Relaxed surfaces of WVS8 (P1)

Miller indices refer to the conventional cell with roughly a = 5.5 Å, b = 6.4 Å, c = 13.5 Å, alpha = 97.0°, beta = 97.7°, gamma = 90.2°. A slab's termination, or an adsorbate's site, needn't be the most stable one. Unless it was free, the lattice is the bulk crystal's, which may come from another functional.

A (001) slab (32 S, 4 V and 4 W atoms), relaxed in r2SCAN+D4 with the first 16 atoms held:
40
Lattice="6.3302 0 0 -0.0393 11.0198 0 0 0 24.9773" pbc="T T F"
S 2.99 3.921 10.315
S 2.971 9.431 10.315
S 5.868 1.967 10.354
S 5.849 7.477 10.354
S 3.117 0.262 11.185
S 3.097 5.772 11.185
S 5.086 0.623 11.687
S 5.066 6.133 11.687
S 0.004 1.868 14.561
S 3.156 1.865 14.553
S 1.565 4.554 14.564
S 4.729 4.553 14.568
S -0.015 7.378 14.561
S 3.136 7.375 14.553
S 1.545 10.064 14.564
S 4.709 10.063 14.568
S 5.662 0.516 7.351
S 5.642 6.025 7.351
S 4.98 4.09 7.579
S 4.96 9.6 7.579
S 3.045 4.118 8.268
S 3.026 9.628 8.268
S 0.588 0.941 8.919
S 0.568 6.451 8.919
W 0.002 0.04 16.076
W 3.165 0.04 16.075
V 1.577 2.693 16.087
V 4.74 2.689 16.078
W -0.018 5.55 16.076
W 3.145 5.55 16.075
V 1.558 8.203 16.087
V 4.721 8.199 16.078
S -0.006 1.861 17.607
S 3.163 1.861 17.606
S 1.567 4.561 17.594
S 4.731 4.557 17.59
S -0.026 7.371 17.607
S 3.143 7.37 17.606
S 1.547 10.071 17.594
S 4.711 10.067 17.59

A (001) slab (32 S, 4 V and 4 W atoms), relaxed in r2SCAN+D4 with the first 16 atoms held:
40
Lattice="6.3302 0 0 -0.0393 11.0198 0 0 0 25.1289" pbc="T T F"
S 3.164 1.861 10.425
S 6.318 1.865 10.41
S 1.568 4.56 10.414
S 4.731 4.557 10.412
S 3.145 7.371 10.425
S 6.299 7.375 10.41
S 1.549 10.07 10.414
S 4.711 10.067 10.412
S 1.027 2.326 13.442
S 1.007 7.836 13.442
S 0.367 0.387 13.683
S 0.348 5.897 13.683
S 4.754 0.421 14.337
S 4.734 5.931 14.337
S 2.279 2.762 15.009
S 2.259 8.272 15.009
S -0.004 1.862 7.371
S 3.158 1.862 7.37
S 1.567 4.556 7.384
S 4.732 4.559 7.381
S -0.023 7.372 7.371
S 3.138 7.372 7.37
S 1.548 10.066 7.384
S 4.712 10.069 7.381
W 0.002 0.037 8.898
W 3.167 0.041 8.897
V 1.577 2.691 8.9
V 4.737 2.692 8.891
W -0.018 5.547 8.898
W 3.148 5.55 8.897
V 1.557 8.201 8.9
V 4.718 8.202 8.891
S 4.691 0.256 16.387
S 1.215 3.795 16.428
S 4.671 5.766 16.387
S 1.195 9.305 16.428
S 4.786 2.114 17.247
S 4.766 7.624 17.247
S 0.412 2.486 17.786
S 0.393 7.996 17.786
